Relaxed structures: RbZnP

Films of RbZnP with (11-20) faces were cut to different thicknesses. Each has the bulk's composition, and bare surfaces. Indices refer to the conventional cell of the ordered crystal (P63/mmc). The in-plane lattice was held at the bulk's, and all atoms relaxed.

RbZnP (P63/mmc), relaxed in HSE06:
{"group": "P6_3/mmc", "cell": {"a": 4.113, "c": 10.89}, "sites": [["P", "2d", "1/3", "2/3", 0.75], ["Rb", "2a", 0, 0, 0], ["Zn", "2c", "1/3", "2/3", 0.25]]}

RbZnP (P63/mmc), relaxed in r2SCAN+D4:
{"group": "P6_3/mmc", "cell": {"a": 4.072, "c": 10.793}, "sites": [["P", "2d", "1/3", "2/3", 0.75], ["Rb", "2a", 0, 0, 0], ["Zn", "2c", "1/3", "2/3", 0.25]]}

The (11-20) surface of RbZnP (P63/mmc), 4.1 Å film, relaxed in HSE06:
12
Lattice="10.8902 0 0 0 7.1242 0 0 0 15.0295" pbc="T T F"
Rb 0 3.562 5.534
Rb 5.445 3.562 5.534
P 2.723 1.723 6.208
P 8.168 5.401 6.208
Zn 8.168 0.204 7.302
Zn 2.723 6.92 7.302
Zn 2.723 3.358 7.727
Zn 8.168 3.767 7.727
P 8.168 1.839 8.822
P 2.723 5.285 8.822
Rb 0 0 9.495
Rb 5.445 0 9.495

The (11-20) surface of RbZnP (P63/mmc), 4.1 Å film, relaxed in PBEsol:
12
Lattice="10.7083 0 0 0 7.0303 0 0 0 15.0295" pbc="T T F"
Rb 0 3.515 5.763
Rb 5.354 3.515 5.763
P 2.677 1.466 6.225
P 8.031 5.564 6.225
Zn 8.031 0.467 7.265
Zn 2.677 6.563 7.265
Zn 2.677 3.048 7.764
Zn 8.031 3.982 7.764
P 8.031 2.049 8.805
P 2.677 4.982 8.805
Rb 0 0 9.267
Rb 5.354 0 9.267

The (11-20) surface of RbZnP (P63/mmc), 4.1 Å film, relaxed in r2SCAN:
12
Lattice="10.8605 0 0 0 7.0702 0 0 0 15.0295" pbc="T T F"
Rb 0 3.535 5.778
Rb 5.43 3.535 5.778
P 2.715 1.403 6.24
P 8.145 5.667 6.24
Zn 8.145 0.539 7.264
Zn 2.715 6.531 7.264
Zn 2.715 2.996 7.766
Zn 8.145 4.074 7.766
P 8.145 2.132 8.789
P 2.715 4.939 8.789
Rb 0 0 9.252
Rb 5.43 0 9.252

The (11-20) surface of RbZnP (P63/mmc), 4.1 Å film, relaxed in r2SCAN+D4:
12
Lattice="10.7933 0 0 0 7.0538 0 0 0 15.0295" pbc="T T F"
Rb 0 3.527 5.782
Rb 5.397 3.527 5.782
P 2.698 1.367 6.238
P 8.095 5.687 6.238
Zn 8.095 0.576 7.259
Zn 2.698 6.478 7.259
Zn 2.698 2.951 7.77
Zn 8.095 4.103 7.77
P 8.095 2.16 8.791
P 2.698 4.894 8.791
Rb 0 0 9.247
Rb 5.397 0 9.247

The (11-20) surface of RbZnP (P63/mmc), 6.1 Å film, relaxed in HSE06:
18
Lattice="10.8902 0 0 0 7.1242 0 0 0 17.059" pbc="T T F"
Rb 0 3.562 6.058
Rb 5.445 3.562 6.058
P 2.723 1.437 6.331
P 8.168 5.687 6.331
Zn 8.168 0.663 7.011
Zn 2.723 6.461 7.011
Rb 0 0 8.529
Rb 5.445 0 8.529
Zn 2.723 2.224 8.529
P 8.168 2.388 8.529
P 2.723 4.736 8.529
Zn 8.168 4.9 8.529
Zn 8.168 0.663 10.047
Zn 2.723 6.461 10.047
P 2.723 1.437 10.728
P 8.168 5.687 10.728
Rb 0 3.562 11.001
Rb 5.445 3.562 11.001

The (11-20) surface of RbZnP (P63/mmc), 6.1 Å film, relaxed in PBEsol:
18
Lattice="10.7083 0 0 0 7.0303 0 0 0 17.059" pbc="T T F"
Rb 0 3.515 6.13
Rb 5.354 3.515 6.13
P 2.677 1.382 6.347
P 8.031 5.648 6.347
Zn 8.031 0.7 7.043
Zn 2.677 6.331 7.043
Rb 0 0 8.529
Rb 5.354 0 8.529
Zn 2.677 2.141 8.529
P 8.031 2.431 8.529
P 2.677 4.6 8.529
Zn 8.031 4.889 8.529
Zn 8.031 0.7 10.016
Zn 2.677 6.331 10.016
P 2.677 1.382 10.712
P 8.031 5.648 10.712
Rb 0 3.515 10.929
Rb 5.354 3.515 10.929

The (11-20) surface of RbZnP (P63/mmc), 6.1 Å film, relaxed in r2SCAN:
18
Lattice="10.8605 0 0 0 7.0702 0 0 0 17.059" pbc="T T F"
Rb 0 3.535 6.075
Rb 5.43 3.535 6.075
P 2.715 1.365 6.347
P 8.145 5.705 6.347
Zn 8.145 0.717 7.037
Zn 2.715 6.353 7.037
Rb 0 0 8.529
Rb 5.43 0 8.529
Zn 2.715 2.153 8.529
P 8.145 2.441 8.529
P 2.715 4.629 8.529
Zn 8.145 4.917 8.529
Zn 8.145 0.717 10.022
Zn 2.715 6.353 10.022
P 2.715 1.365 10.712
P 8.145 5.705 10.712
Rb 0 3.535 10.984
Rb 5.43 3.535 10.984

The (11-20) surface of RbZnP (P63/mmc), 6.1 Å film, relaxed in r2SCAN+D4:
18
Lattice="10.7933 0 0 0 7.0538 0 0 0 17.059" pbc="T T F"
Rb 0 3.527 6.071
Rb 5.397 3.527 6.071
P 2.698 1.352 6.347
P 8.095 5.702 6.347
Zn 8.095 0.73 7.034
Zn 2.698 6.324 7.034
Rb 0 0 8.529
Rb 5.397 0 8.529
Zn 2.698 2.14 8.529
P 8.095 2.449 8.529
P 2.698 4.605 8.529
Zn 8.095 4.914 8.529
Zn 8.095 0.73 10.025
Zn 2.698 6.324 10.025
P 2.698 1.352 10.711
P 8.095 5.702 10.711
Rb 0 3.527 10.988
Rb 5.397 3.527 10.988

The (11-20) surface of RbZnP (P63/mmc), 8.1 Å film, relaxed in HSE06:
24
Lattice="10.8902 0 0 0 7.1242 0 0 0 19.0884" pbc="T T F"
Rb 0 3.562 5.936
Rb 5.445 3.562 5.936
P 2.723 1.429 6.31
P 8.168 5.695 6.31
Zn 8.168 0.642 7.06
Zn 2.723 6.483 7.06
Zn 2.723 2.373 8.417
Zn 8.168 4.751 8.417
P 8.168 2.339 8.546
P 2.723 4.785 8.546
Rb 0 0 8.682
Rb 5.445 0 8.682
Rb 0 3.562 10.406
Rb 5.445 3.562 10.406
P 2.723 1.223 10.542
P 8.168 5.901 10.542
Zn 8.168 1.189 10.671
Zn 2.723 5.935 10.671
Zn 2.723 2.92 12.029
Zn 8.168 4.204 12.029
P 8.168 2.133 12.779
P 2.723 4.991 12.779
Rb 0 0 13.152
Rb 5.445 0 13.152

The (11-20) surface of RbZnP (P63/mmc), 8.1 Å film, relaxed in PBEsol:
24
Lattice="10.7083 0 0 0 7.0303 0 0 0 19.0884" pbc="T T F"
Rb 0 3.515 6.034
Rb 5.354 3.515 6.034
P 2.677 1.39 6.348
P 8.031 5.641 6.348
Zn 8.031 0.669 7.085
Zn 2.677 6.362 7.085
Zn 2.677 2.301 8.446
Zn 8.031 4.729 8.446
P 8.031 2.354 8.554
P 2.677 4.677 8.554
Rb 0 0 8.684
Rb 5.354 0 8.684
Rb 0 3.515 10.405
Rb 5.354 3.515 10.405
P 2.677 1.161 10.534
P 8.031 5.869 10.534
Zn 8.031 1.214 10.642
Zn 2.677 5.816 10.642
Zn 2.677 2.847 12.004
Zn 8.031 4.184 12.004
P 8.031 2.125 12.741
P 2.677 4.905 12.741
Rb 0 0 13.054
Rb 5.354 0 13.054

The (11-20) surface of RbZnP (P63/mmc), 8.1 Å film, relaxed in r2SCAN:
24
Lattice="10.8605 0 0 0 7.0702 0 0 0 19.0884" pbc="T T F"
Rb 0 3.535 5.975
Rb 5.43 3.535 5.975
P 2.715 1.372 6.342
P 8.145 5.698 6.342
Zn 8.145 0.687 7.078
Zn 2.715 6.383 7.078
Zn 2.715 2.314 8.435
Zn 8.145 4.757 8.435
P 8.145 2.37 8.55
P 2.715 4.7 8.55
Rb 0 0 8.665
Rb 5.43 0 8.665
Rb 0 3.535 10.423
Rb 5.43 3.535 10.423
P 2.715 1.165 10.538
P 8.145 5.906 10.538
Zn 8.145 1.221 10.653
Zn 2.715 5.849 10.653
Zn 2.715 2.848 12.01
Zn 8.145 4.222 12.01
P 8.145 2.163 12.746
P 2.715 4.907 12.746
Rb 0 0 13.113
Rb 5.43 0 13.113

The (11-20) surface of RbZnP (P63/mmc), 8.1 Å film, relaxed in r2SCAN+D4:
24
Lattice="10.7933 0 0 0 7.0538 0 0 0 19.0884" pbc="T T F"
Rb 0 3.527 5.975
Rb 5.397 3.527 5.975
P 2.698 1.362 6.343
P 8.095 5.692 6.343
Zn 8.095 0.696 7.076
Zn 2.698 6.357 7.076
Zn 2.698 2.3 8.437
Zn 8.095 4.753 8.437
P 8.095 2.374 8.551
P 2.698 4.68 8.551
Rb 0 0 8.669
Rb 5.397 0 8.669
Rb 0 3.527 10.42
Rb 5.397 3.527 10.42
P 2.698 1.153 10.538
P 8.095 5.901 10.538
Zn 8.095 1.227 10.652
Zn 2.698 5.827 10.652
Zn 2.698 2.83 12.013
Zn 8.095 4.223 12.013
P 8.095 2.165 12.745
P 2.698 4.889 12.745
Rb 0 0 13.113
Rb 5.397 0 13.113

The (11-20) surface of RbZnP (P63/mmc), 10.1 Å film, relaxed in HSE06:
30
Lattice="10.8902 0 0 0 7.1242 0 0 0 21.1179" pbc="T T F"
Rb 0 3.562 5.959
Rb 5.445 3.562 5.959
P 2.723 1.397 6.308
P 8.168 5.727 6.308
Zn 8.168 0.681 7.041
Zn 2.723 6.443 7.041
Zn 2.723 2.32 8.436
Zn 8.168 4.804 8.436
Rb 0 0 8.549
Rb 5.445 0 8.549
P 8.168 2.386 8.529
P 2.723 4.738 8.529
Zn 8.168 1.127 10.559
P 2.723 1.238 10.559
Rb 0 3.562 10.559
Rb 5.445 3.562 10.559
P 8.168 5.886 10.559
Zn 2.723 5.997 10.559
Rb 0 0 12.569
Rb 5.445 0 12.569
P 8.168 2.386 12.589
P 2.723 4.738 12.589
Zn 2.723 2.32 12.682
Zn 8.168 4.804 12.682
Zn 8.168 0.681 14.077
Zn 2.723 6.443 14.077
P 2.723 1.397 14.81
P 8.168 5.727 14.81
Rb 0 3.562 15.158
Rb 5.445 3.562 15.158

The (11-20) surface of RbZnP (P63/mmc), 10.1 Å film, relaxed in PBEsol:
30
Lattice="10.7083 0 0 0 7.0303 0 0 0 21.1179" pbc="T T F"
Rb 0 3.515 6.062
Rb 5.354 3.515 6.062
P 2.677 1.366 6.35
P 8.031 5.664 6.35
Zn 8.031 0.694 7.086
Zn 2.677 6.336 7.086
Zn 2.677 2.261 8.464
Zn 8.031 4.769 8.464
Rb 0 0 8.583
Rb 5.354 0 8.583
P 8.031 2.388 8.559
P 2.677 4.642 8.559
Zn 8.031 1.135 10.559
P 2.677 1.201 10.559
Rb 0 3.515 10.559
Rb 5.354 3.515 10.559
P 8.031 5.829 10.559
Zn 2.677 5.896 10.559
Rb 0 0 12.535
Rb 5.354 0 12.535
P 8.031 2.388 12.559
P 2.677 4.642 12.559
Zn 2.677 2.261 12.654
Zn 8.031 4.769 12.654
Zn 8.031 0.694 14.032
Zn 2.677 6.336 14.032
P 2.677 1.366 14.768
P 8.031 5.664 14.768
Rb 0 3.515 15.056
Rb 5.354 3.515 15.056

The (11-20) surface of RbZnP (P63/mmc), 10.1 Å film, relaxed in r2SCAN:
30
Lattice="10.8605 0 0 0 7.0702 0 0 0 21.1179" pbc="T T F"
Rb 0 3.535 5.993
Rb 5.43 3.535 5.993
P 2.715 1.353 6.341
P 8.145 5.718 6.341
Zn 8.145 0.709 7.073
Zn 2.715 6.361 7.073
Zn 2.715 2.273 8.454
P 8.145 2.402 8.547
P 2.715 4.668 8.547
Zn 8.145 4.797 8.454
Rb 0 0 8.559
Rb 5.43 0 8.559
Zn 8.145 1.144 10.559
P 2.715 1.202 10.559
Rb 0 3.535 10.559
Rb 5.43 3.535 10.559
Zn 2.715 5.926 10.559
P 8.145 5.868 10.559
Rb 0 0 12.559
Rb 5.43 0 12.559
P 8.145 2.402 12.571
P 2.715 4.668 12.571
Zn 2.715 2.273 12.664
Zn 8.145 4.797 12.664
Zn 8.145 0.709 14.045
Zn 2.715 6.361 14.045
P 2.715 1.353 14.777
P 8.145 5.718 14.777
Rb 0 3.535 15.125
Rb 5.43 3.535 15.125

The (11-20) surface of RbZnP (P63/mmc), 10.1 Å film, relaxed in r2SCAN+D4:
30
Lattice="10.7933 0 0 0 7.0538 0 0 0 21.1179" pbc="T T F"
Rb 0 3.527 5.996
Rb 5.397 3.527 5.996
P 2.698 1.345 6.345
P 8.095 5.709 6.345
Zn 8.095 0.716 7.072
Zn 2.698 6.337 7.072
Zn 2.698 2.263 8.457
P 8.095 2.403 8.55
P 2.698 4.651 8.55
Zn 8.095 4.79 8.457
Rb 0 0 8.567
Rb 5.397 0 8.567
Zn 8.095 1.148 10.559
P 2.698 1.195 10.559
Rb 0 3.527 10.559
Rb 5.397 3.527 10.559
Zn 2.698 5.906 10.559
P 8.095 5.859 10.559
Rb 0 0 12.551
Rb 5.397 0 12.551
P 8.095 2.403 12.568
P 2.698 4.651 12.568
Zn 2.698 2.263 12.661
Zn 8.095 4.79 12.661
Zn 8.095 0.716 14.046
Zn 2.698 6.337 14.046
P 2.698 1.345 14.773
P 8.095 5.709 14.773
Rb 0 3.527 15.122
Rb 5.397 3.527 15.122
